Relaxed structures: I-42d MgSiAs2(101) on Fm-3m MnO(100)

2 cells of MgSiAs2(101) on 4 of MnO(100), with [010] along [01-1]; the film is strained by +4.4% and +3.0% in the plane and −2.2% along its normal. The learned potential PET-MAD placed the film on the substrate, for up to three pairs of terminations. DFT then relaxed up to 6 Å on each side of the interface, with the rest of the substrate held and the rest of the film rigid, and the same atoms of each slab alone.

The interface (40 As, 20 Mg, 72 Mn, 72 O and 20 Si atoms), relaxed in r2SCAN+rVV10:
224
Lattice="0 6.158 0 -12.5646 0 0 0 0 57.6" pbc="T T F"
O -10.994 1.037 6.872
O -7.853 1.037 6.872
O -4.712 1.037 6.872
O -1.571 1.037 6.872
Mn -9.423 2.577 6.872
Mn -6.282 2.577 6.872
Mn -3.141 2.577 6.872
Mn 0 2.577 6.872
O -10.994 4.116 6.872
O -7.853 4.116 6.872
O -4.712 4.116 6.872
O -1.571 4.116 6.872
Mn -9.423 5.656 6.872
Mn -6.282 5.656 6.872
Mn -3.141 5.656 6.872
Mn 0 5.656 6.872
Mn -10.994 1.1 9.07
Mn -7.853 1.1 9.07
Mn -4.712 1.1 9.07
Mn -1.571 1.1 9.07
O -9.423 2.639 9.07
O -6.282 2.639 9.07
O -3.141 2.639 9.07
O 0 2.639 9.07
Mn -10.994 4.179 9.07
Mn -7.853 4.179 9.07
Mn -4.712 4.179 9.07
Mn -1.571 4.179 9.07
O -9.423 5.718 9.07
O -6.282 5.718 9.07
O -3.141 5.718 9.07
O 0 5.718 9.07
O -10.994 1.163 11.268
O -7.853 1.163 11.268
O -4.712 1.163 11.268
O -1.571 1.163 11.268
Mn -9.423 2.702 11.268
Mn -6.282 2.702 11.268
Mn -3.141 2.702 11.268
Mn 0 2.702 11.268
O -10.994 4.242 11.268
O -7.853 4.242 11.268
O -4.712 4.242 11.268
O -1.571 4.242 11.268
Mn -9.423 5.781 11.268
Mn -6.282 5.781 11.268
Mn -3.141 5.781 11.268
Mn 0 5.781 11.268
Mn -10.994 1.226 13.467
Mn -7.853 1.226 13.467
Mn -4.712 1.226 13.467
Mn -1.571 1.226 13.467
O -9.423 2.765 13.467
O -6.282 2.765 13.467
O -3.141 2.765 13.467
O 0 2.765 13.467
Mn -10.994 4.304 13.467
Mn -7.853 4.304 13.467
Mn -4.712 4.304 13.467
Mn -1.571 4.304 13.467
O -9.423 5.844 13.467
O -6.282 5.844 13.467
O -3.141 5.844 13.467
O 0 5.844 13.467
O -10.994 1.288 15.665
O -7.853 1.288 15.665
O -4.712 1.288 15.665
O -1.571 1.288 15.665
Mn -9.423 2.828 15.665
Mn -6.282 2.828 15.665
Mn -3.141 2.828 15.665
Mn 0 2.828 15.665
O -10.994 4.367 15.665
O -7.853 4.367 15.665
O -4.712 4.367 15.665
O -1.571 4.367 15.665
Mn -9.423 5.907 15.665
Mn -6.282 5.907 15.665
Mn -3.141 5.907 15.665
Mn 0 5.907 15.665
Mn -10.994 1.351 17.863
Mn -7.853 1.351 17.863
Mn -4.712 1.351 17.863
Mn -1.571 1.351 17.863
O -9.423 2.891 17.863
O -6.282 2.891 17.863
O -3.141 2.891 17.863
O 0 2.891 17.863
Mn -10.994 4.43 17.863
Mn -7.853 4.43 17.863
Mn -4.712 4.43 17.863
Mn -1.571 4.43 17.863
O -9.423 5.97 17.863
O -6.282 5.97 17.863
O -3.141 5.97 17.863
O 0 5.97 17.863
O -4.711 1.415 20.045
O -10.994 1.413 20.061
O -7.853 1.41 20.067
O -1.566 1.419 20.063
Mn -9.433 2.95 20.071
Mn -6.285 2.948 20.067
Mn -12.545 2.954 20.074
Mn -3.143 2.953 20.055
O -10.996 4.49 20.057
O -7.855 4.487 20.064
O -4.711 4.491 20.052
O -1.56 4.498 20.064
Mn -12.548 6.034 20.06
Mn -9.429 6.03 20.07
Mn -6.28 6.03 20.058
Mn -3.148 6.037 20.061
Mn -4.73 1.492 22.243
Mn -1.539 1.489 22.229
O -3.163 3.043 22.243
Mn -7.862 4.567 22.228
Mn -1.553 4.592 22.209
O -6.244 6.073 22.25
O -3.165 6.097 22.233
Mn -10.979 1.455 22.295
Mn -7.867 1.463 22.255
O -12.526 3.005 22.275
O -9.455 2.99 22.271
O -6.264 3.021 22.266
Mn -4.722 4.54 22.259
Mn -10.982 4.586 22.3
O -12.53 6.129 22.289
O -9.447 6.098 22.263
O -1.549 1.542 24.342
O -7.811 4.561 24.308
O -1.609 4.624 24.278
Mn -6.289 0.029 24.408
Mn -3.11 0.097 24.389
O -7.872 1.436 24.357
O -4.693 1.575 24.388
Mn -9.379 3.135 24.426
Mn -3.11 3.061 24.368
O -11.012 4.636 24.438
Mn -6.362 2.971 24.54
Mn -0.043 3.163 24.469
Mn -0.048 6.118 24.544
O -4.648 4.725 24.653
Mn -9.319 6.05 24.67
O -10.924 1.636 24.764
Mg -4.58 4.51 26.632
Mg -10.912 1.681 26.717
As -2.033 3.515 26.897
As -6.894 3.369 27.122
As -0.391 0.173 27.294
Si -8.592 5.165 27.415
Si -2.228 1.479 27.905
As -4.327 0.464 28.206
As -10.335 3.668 28.282
Si -6.212 1.867 28.842
Si -12.247 4.859 28.981
As -7.902 0.283 29.366
As -1.66 3.55 29.404
Mg -9.848 1.85 30.157
Mg -3.797 4.952 30.182
As -11.777 0.103 30.808
As -5.575 3.112 30.764
Mg -1.158 1.827 31.429
Mg -7.44 4.906 31.429
As -3.224 0.329 32.217
As -9.506 3.408 32.217
Si -5.043 1.842 32.688
Si -11.325 4.921 32.688
As -6.981 0.572 33.309
As -0.699 3.651 33.309
Si -8.926 1.844 33.924
Si -2.644 4.923 33.924
As -10.738 0.325 34.396
As -4.456 3.403 34.396
Mg -0.24 1.824 35.188
Mg -6.522 4.903 35.188
As -2.172 0.082 35.83
As -8.454 3.161 35.83
Mg -4.101 1.827 36.476
Mg -10.383 4.906 36.476
As -6.167 0.329 37.264
As -12.449 3.408 37.264
Si -7.986 1.842 37.735
Si -1.703 4.921 37.735
As -9.924 0.572 38.357
As -3.642 3.651 38.357
Si -11.869 1.844 38.972
Si -5.586 4.923 38.972
As -1.116 0.325 39.444
As -7.399 3.403 39.444
Mg -3.183 1.824 40.236
Mg -9.465 4.903 40.236
As -5.115 0.082 40.878
As -11.397 3.161 40.878
Mg -7.043 1.827 41.524
Mg -0.761 4.906 41.524
As -9.11 0.329 42.312
As -2.827 3.408 42.312
Si -10.928 1.842 42.783
Si -4.646 4.921 42.783
As -0.302 0.572 43.405
As -6.585 3.651 43.405
Si -2.247 1.844 44.02
Si -8.529 4.923 44.02
As -4.059 0.325 44.492
As -10.342 3.403 44.492
Mg -6.126 1.824 45.284
Mg -12.408 4.903 45.284
As -7.996 0.092 45.963
As -1.718 3.095 45.988
Mg -3.644 4.883 46.496
Mg -9.818 1.99 46.644
As -11.839 0.268 47.195
As -5.647 3.404 47.325
Si -1.107 1.645 47.794
Si -7.323 5.052 47.938
As -3.043 0.373 48.515
As -9.297 3.876 48.681
Si -4.882 1.943 49.139
Si -11.356 5.155 49.123
As -0.297 2.98 49.649
Mg -3.009 3.889 49.638
As -6.636 0.331 49.753
Mg -9.021 1.563 49.936
As -11.53 0.881 50.728

The strained slab of I-42d MgSiAs2(101) alone (40 As, 20 Mg and 20 Si atoms), relaxed in r2SCAN+rVV10:
80
Lattice="0 6.158 0 -12.5646 0 0 0 0 38.4" pbc="T T F"
As -2.761 2.807 6.614
Mg -1.12 4.575 7.208
Mg -4.452 4.394 7.853
As -6.772 3.206 8.188
As -0.142 0.492 8.27
Si -2.136 1.831 8.639
As -10.43 3.667 9.099
As -4.057 0.467 9.275
Si -8.322 4.589 9.272
Si -5.956 1.758 9.899
Si -12.274 4.987 9.941
As -7.888 0.387 10.39
As -1.514 3.39 10.406
Mg -9.999 1.894 11.083
Mg -3.56 4.875 11.223
As -5.502 3.106 11.798
As -11.791 0.083 11.864
Mg -1.133 1.816 12.47
Mg -7.415 4.895 12.47
As -3.199 0.318 13.258
As -9.482 3.396 13.258
Si -5.018 1.831 13.729
Si -11.3 4.91 13.729
As -6.957 0.561 14.351
As -0.674 3.64 14.351
Si -8.901 1.833 14.966
Si -2.619 4.912 14.966
As -10.714 0.314 15.438
As -4.431 3.392 15.438
Mg -0.216 1.813 16.229
Mg -6.498 4.892 16.229
As -2.147 0.071 16.872
As -8.43 3.15 16.872
Mg -4.076 1.816 17.518
Mg -10.358 4.895 17.518
As -6.142 0.318 18.306
As -12.425 3.396 18.306
Si -7.961 1.831 18.777
Si -1.679 4.91 18.777
As -9.9 0.561 19.398
As -3.617 3.64 19.398
Si -11.844 1.833 20.013
Si -5.562 4.912 20.013
As -1.092 0.314 20.485
As -7.374 3.392 20.485
Mg -3.158 1.813 21.277
Mg -9.441 4.892 21.277
As -5.09 0.071 21.919
As -11.372 3.15 21.919
Mg -7.019 1.816 22.565
Mg -0.736 4.895 22.565
As -9.085 0.318 23.353
As -2.803 3.396 23.353
Si -10.904 1.831 23.824
Si -4.622 4.91 23.824
As -0.278 0.561 24.446
As -6.56 3.64 24.446
Si -2.222 1.833 25.061
Si -8.505 4.912 25.061
As -4.035 0.314 25.533
As -10.317 3.392 25.533
Mg -6.101 1.813 26.325
Mg -12.384 4.892 26.325
As -7.972 0.081 27.004
As -1.694 3.084 27.029
Mg -3.619 4.872 27.537
Mg -9.793 1.979 27.685
As -11.814 0.257 28.236
As -5.622 3.393 28.367
Si -1.082 1.634 28.835
Si -7.298 5.041 28.979
As -3.018 0.362 29.556
As -9.272 3.865 29.722
Si -4.857 1.932 30.18
Si -11.331 5.144 30.164
As -0.273 2.969 30.69
Mg -2.985 3.878 30.679
As -6.612 0.32 30.794
Mg -8.997 1.552 30.977
As -11.505 0.87 31.77

The interface (40 As, 20 Mg, 72 Mn, 72 O and 20 Si atoms), relaxed in r2SCAN+rVV10:
224
Lattice="0 6.158 0 -12.5646 0 0 0 0 60.48" pbc="T T F"
O -10.994 1.037 7.635
O -7.853 1.037 7.635
O -4.712 1.037 7.635
O -1.571 1.037 7.635
Mn -9.423 2.577 7.635
Mn -6.282 2.577 7.635
Mn -3.141 2.577 7.635
Mn 0 2.577 7.635
O -10.994 4.116 7.635
O -7.853 4.116 7.635
O -4.712 4.116 7.635
O -1.571 4.116 7.635
Mn -9.423 5.656 7.635
Mn -6.282 5.656 7.635
Mn -3.141 5.656 7.635
Mn 0 5.656 7.635
Mn -10.994 1.1 9.834
Mn -7.853 1.1 9.834
Mn -4.712 1.1 9.834
Mn -1.571 1.1 9.834
O -9.423 2.639 9.834
O -6.282 2.639 9.834
O -3.141 2.639 9.834
O 0 2.639 9.834
Mn -10.994 4.179 9.834
Mn -7.853 4.179 9.834
Mn -4.712 4.179 9.834
Mn -1.571 4.179 9.834
O -9.423 5.718 9.834
O -6.282 5.718 9.834
O -3.141 5.718 9.834
O 0 5.718 9.834
O -10.994 1.163 12.032
O -7.853 1.163 12.032
O -4.712 1.163 12.032
O -1.571 1.163 12.032
Mn -9.423 2.702 12.032
Mn -6.282 2.702 12.032
Mn -3.141 2.702 12.032
Mn 0 2.702 12.032
O -10.994 4.242 12.032
O -7.853 4.242 12.032
O -4.712 4.242 12.032
O -1.571 4.242 12.032
Mn -9.423 5.781 12.032
Mn -6.282 5.781 12.032
Mn -3.141 5.781 12.032
Mn 0 5.781 12.032
Mn -10.994 1.226 14.231
Mn -7.853 1.226 14.231
Mn -4.712 1.226 14.231
Mn -1.571 1.226 14.231
O -9.423 2.765 14.231
O -6.282 2.765 14.231
O -3.141 2.765 14.231
O 0 2.765 14.231
Mn -10.994 4.304 14.231
Mn -7.853 4.304 14.231
Mn -4.712 4.304 14.231
Mn -1.571 4.304 14.231
O -9.423 5.844 14.231
O -6.282 5.844 14.231
O -3.141 5.844 14.231
O 0 5.844 14.231
O -10.994 1.288 16.429
O -7.853 1.288 16.429
O -4.712 1.288 16.429
O -1.571 1.288 16.429
Mn -9.423 2.828 16.429
Mn -6.282 2.828 16.429
Mn -3.141 2.828 16.429
Mn 0 2.828 16.429
O -10.994 4.367 16.429
O -7.853 4.367 16.429
O -4.712 4.367 16.429
O -1.571 4.367 16.429
Mn -9.423 5.907 16.429
Mn -6.282 5.907 16.429
Mn -3.141 5.907 16.429
Mn 0 5.907 16.429
Mn -10.994 1.351 18.627
Mn -7.853 1.351 18.627
Mn -4.712 1.351 18.627
Mn -1.571 1.351 18.627
O -9.423 2.891 18.627
O -6.282 2.891 18.627
O -3.141 2.891 18.627
O 0 2.891 18.627
Mn -10.994 4.43 18.627
Mn -7.853 4.43 18.627
Mn -4.712 4.43 18.627
Mn -1.571 4.43 18.627
O -9.423 5.97 18.627
O -6.282 5.97 18.627
O -3.141 5.97 18.627
O 0 5.97 18.627
O -10.987 1.417 20.834
O -7.855 1.419 20.836
O -4.716 1.417 20.831
O -1.57 1.414 20.824
Mn -9.424 2.959 20.831
Mn -6.277 2.958 20.829
Mn -3.14 2.957 20.828
Mn -0.006 2.959 20.828
O -10.989 4.492 20.831
O -7.854 4.494 20.83
O -4.712 4.491 20.822
O -1.573 4.49 20.819
Mn -9.424 6.027 20.833
Mn -6.277 6.03 20.832
Mn -3.138 6.03 20.828
Mn -0.008 6.027 20.828
Mn -11.024 1.482 22.998
Mn -7.847 1.477 23.016
Mn -4.69 1.472 23.023
Mn -1.577 1.482 23.039
O -6.287 3.043 23.039
O -3.141 3.014 23.021
O -0.006 3.027 23.029
Mn -1.577 4.548 23.039
Mn -7.844 4.562 23.038
Mn -4.699 4.559 23.046
O -9.413 6.073 23.041
O -6.274 6.077 23.02
O -3.141 6.09 23.023
O -0.017 6.076 23.003
O -9.41 3.052 23.062
Mn -11.007 4.554 23.054
O -11.076 1.492 25.094
O -7.799 1.524 25.108
Mn -3.131 0.002 25.226
Mn -0.032 0.009 25.198
Mn -9.469 0.103 25.186
Mn -6.223 0.074 25.223
O -4.686 1.539 25.194
O -1.59 1.521 25.194
Mn -9.481 3.021 25.209
Mn -6.231 3.049 25.175
O -4.696 4.6 25.212
O -1.571 4.609 25.216
Mn -3.13 3.089 25.251
Mn -0.028 3.069 25.254
O -11.014 4.651 25.261
O -7.771 4.707 25.413
Mg -7.861 4.641 27.385
As -9.52 2.761 27.718
Mg -11.261 4.423 28.498
As -0.871 2.99 28.786
As -6.777 0.271 28.903
Si -8.691 1.603 29.49
As -4.491 3.442 29.676
Si -2.41 4.391 29.87
As -10.663 0.277 30.031
Si -0.008 1.575 30.554
Si -6.319 4.755 30.552
As -1.923 0.163 31.042
As -8.06 3.188 31.165
Mg -4.03 1.69 31.717
Mg -10.148 4.619 31.901
As -12.103 2.893 32.465
As -5.79 5.999 32.49
Mg -7.696 1.582 33.126
Mg -1.414 4.661 33.126
As -9.762 0.084 33.914
As -3.48 3.163 33.914
Si -11.581 1.597 34.385
Si -5.299 4.676 34.385
As -0.955 0.327 35.007
As -7.237 3.406 35.007
Si -2.9 1.599 35.622
Si -9.182 4.678 35.622
As -4.712 0.08 36.094
As -10.994 3.159 36.094
Mg -6.779 1.58 36.886
Mg -0.496 4.659 36.886
As -2.428 2.917 37.528
As -8.71 5.996 37.528
Mg -10.639 1.582 38.174
Mg -4.357 4.661 38.174
As -0.141 0.084 38.962
As -6.423 3.163 38.962
Si -1.959 1.597 39.433
Si -8.242 4.676 39.433
As -3.898 0.327 40.055
As -10.18 3.406 40.055
Si -5.843 1.599 40.67
Si -12.125 4.678 40.67
As -7.655 0.08 41.142
As -1.373 3.159 41.142
Mg -9.722 1.58 41.934
Mg -3.439 4.659 41.934
As -5.371 2.917 42.576
As -11.653 5.996 42.576
Mg -1.017 1.582 43.222
Mg -7.299 4.661 43.222
As -3.084 0.084 44.01
As -9.366 3.163 44.01
Si -4.902 1.597 44.481
Si -11.185 4.676 44.481
As -6.841 0.327 45.103
As -0.559 3.406 45.103
Si -8.786 1.599 45.718
Si -2.503 4.678 45.718
As -10.598 0.08 46.19
As -4.316 3.159 46.19
Mg -0.1 1.58 46.981
Mg -6.382 4.659 46.981
As -8.288 2.944 47.564
As -1.987 5.944 47.653
Mg -3.94 1.542 48.214
Mg -10.079 4.74 48.365
As -12.14 3.182 49.04
As -5.98 0.07 49.08
Si -7.784 1.703 49.472
Si -1.487 4.582 49.55
As -3.397 3.296 50.137
Si -11.681 1.251 50.215
As -9.569 0.342 50.36
Si -5.314 4.616 50.829
As -7.311 3.313 51.187
As -0.689 6.05 51.272
Mg -3.029 1.066 51.577
Mg -6.336 1.082 51.915
As -4.676 5.628 52.836

The strained slab of I-42d MgSiAs2(101) alone (40 As, 20 Mg and 20 Si atoms), relaxed in r2SCAN+rVV10:
80
Lattice="0 6.158 0 -12.5646 0 0 0 0 40.32" pbc="T T F"
As -9.371 2.603 7.394
Mg -7.757 4.405 7.959
Mg -11.073 4.175 8.628
As -6.734 0.289 9.037
As -0.817 2.978 8.956
Si -8.729 1.626 9.414
As -4.461 3.455 9.854
As -10.646 0.248 10.04
Si -2.355 4.373 10.04
Si -12.542 1.539 10.665
Si -6.299 4.778 10.703
As -1.905 0.167 11.165
As -8.097 3.179 11.181
Mg -4.006 1.687 11.844
Mg -10.136 4.663 11.989
As -12.069 2.887 12.559
As -5.787 6.024 12.625
Mg -7.685 1.6 13.232
Mg -1.402 4.679 13.232
As -9.751 0.101 14.02
As -3.469 3.18 14.02
Si -11.57 1.615 14.491
Si -5.287 4.694 14.491
As -0.944 0.345 15.113
As -7.226 3.424 15.113
Si -2.888 1.617 15.728
Si -9.171 4.696 15.728
As -4.701 0.097 16.199
As -10.983 3.176 16.199
Mg -6.767 1.597 16.991
Mg -0.485 4.676 16.991
As -2.417 2.934 17.633
As -8.699 6.013 17.633
Mg -10.628 1.6 18.28
Mg -4.345 4.679 18.28
As -0.129 0.101 19.068
As -6.412 3.18 19.068
Si -1.948 1.615 19.539
Si -8.23 4.694 19.539
As -3.887 0.345 20.16
As -10.169 3.424 20.16
Si -5.831 1.617 20.775
Si -12.113 4.696 20.775
As -7.644 0.097 21.247
As -1.361 3.176 21.247
Mg -9.71 1.597 22.039
Mg -3.428 4.676 22.039
As -5.359 2.934 22.681
As -11.642 6.013 22.681
Mg -1.006 1.6 23.327
Mg -7.288 4.679 23.327
As -3.072 0.101 24.115
As -9.354 3.18 24.115
Si -4.891 1.615 24.586
Si -11.173 4.694 24.586
As -6.83 0.345 25.208
As -0.547 3.424 25.208
Si -8.774 1.617 25.823
Si -2.492 4.696 25.823
As -10.586 0.097 26.295
As -4.304 3.176 26.295
Mg -0.088 1.597 27.087
Mg -6.371 4.676 27.087
As -8.277 2.962 27.669
As -1.976 5.962 27.759
Mg -3.929 1.56 28.319
Mg -10.067 4.757 28.471
As -12.129 3.2 29.146
As -5.968 0.087 29.185
Si -7.773 1.72 29.577
Si -1.476 4.599 29.656
As -3.386 3.314 30.242
Si -11.669 1.269 30.32
As -9.557 0.359 30.466
Si -5.303 4.633 30.934
As -7.3 3.33 31.292
As -0.678 6.067 31.378
Mg -3.017 1.084 31.682
Mg -6.325 1.099 32.021
As -4.665 5.645 32.942
